Relaxed surfaces of V2O5 (P4/n)

Miller indices refer to the conventional cell with roughly a = 6.3 Å, c = 4.3 Å. A slab's termination, or an adsorbate's site, needn't be the most stable one. Unless it was free, the lattice is the bulk crystal's, which may come from another functional.

A (001) slab with H added as an adsorbate (HO20V8, net moment 1 μB), relaxed in r2SCAN+U with the first 8 atoms held:
29
Lattice="6.3254 0 0 0 6.3254 0 0 0 24.9536" pbc="T T F"
O 4.742 4.744 6.044
V 4.743 4.745 7.599
O 5.036 0.232 8.019
O 4.449 2.933 8.021
O 0.229 4.451 8.022
O 2.931 5.038 8.025
V 4.742 1.582 9.006
V 1.579 4.744 9.009
O 3.358 1.279 9.971
O 6.126 1.862 9.982
O 1.865 3.351 9.96
O 1.299 6.113 10.004
O 4.727 4.707 10.354
V 1.582 1.579 10.457
V 4.725 4.669 11.938
O 1.599 1.617 12.043
O 4.434 2.902 12.438
O 0.206 4.325 12.413
O 2.905 4.948 12.426
O 5.026 0.087 12.498
V 4.733 1.517 13.423
V 1.54 4.694 13.366
O 1.21 6.008 14.32
O 3.386 1.265 14.426
O 6.098 1.837 14.381
O 1.9 3.432 14.68
V 1.557 1.454 14.899
H 2.329 3.79 15.468
O 1.55 1.359 16.462

A (001) slab with H added as an adsorbate (HO20V8, net moment 1 μB), relaxed in r2SCAN+U with the first 8 atoms held:
29
Lattice="6.3254 0 0 0 6.3254 0 0 0 24.9536" pbc="T T F"
O 4.742 4.744 6.044
V 4.743 4.745 7.599
O 5.036 0.232 8.019
O 4.449 2.933 8.021
O 0.229 4.451 8.022
O 2.931 5.038 8.025
V 4.742 1.582 9.006
V 1.579 4.744 9.009
O 3.351 1.288 9.967
O 6.134 1.874 9.968
O 1.862 3.361 9.981
O 1.296 6.126 9.984
O 4.743 4.745 10.324
V 1.579 1.581 10.461
V 4.742 4.741 11.91
O 1.579 1.584 12.053
O 5.074 0.217 12.319
O 4.422 2.932 12.308
O 0.168 4.415 12.438
O 2.998 5.056 12.437
V 4.743 1.578 13.28
V 1.58 4.74 13.394
O 3.375 1.249 14.243
O 6.106 1.926 14.253
O 1.919 3.455 14.433
O 1.238 6.047 14.389
V 1.573 1.586 14.594
O 1.587 1.599 16.365
H 1.681 2.492 16.727

A (001) slab with H added as an adsorbate (HO20V8, net moment 1 μB), relaxed in r2SCAN+U with the first 8 atoms held:
29
Lattice="6.3254 0 0 0 6.3254 0 0 0 24.9536" pbc="T T F"
O 4.742 4.744 6.044
V 4.743 4.745 7.599
O 5.036 0.232 8.019
O 4.449 2.933 8.021
O 0.229 4.451 8.022
O 2.931 5.038 8.025
V 4.742 1.582 9.006
V 1.579 4.744 9.009
O 3.355 1.289 9.974
O 6.13 1.874 9.973
O 1.863 3.361 9.98
O 1.296 6.127 9.98
O 4.747 4.745 10.343
V 1.58 1.582 10.459
V 4.743 4.745 11.927
O 1.58 1.581 12.048
O 5.019 0.199 12.414
O 4.472 2.967 12.412
O 0.201 4.475 12.404
O 2.961 5.015 12.395
V 4.75 1.583 13.388
V 1.581 4.749 13.378
O 3.403 1.317 14.394
O 6.09 1.85 14.392
O 1.866 3.4 14.376
O 1.304 6.096 14.373
V 1.589 1.588 14.778
O 1.604 1.599 16.522
H 2.338 2.051 16.957
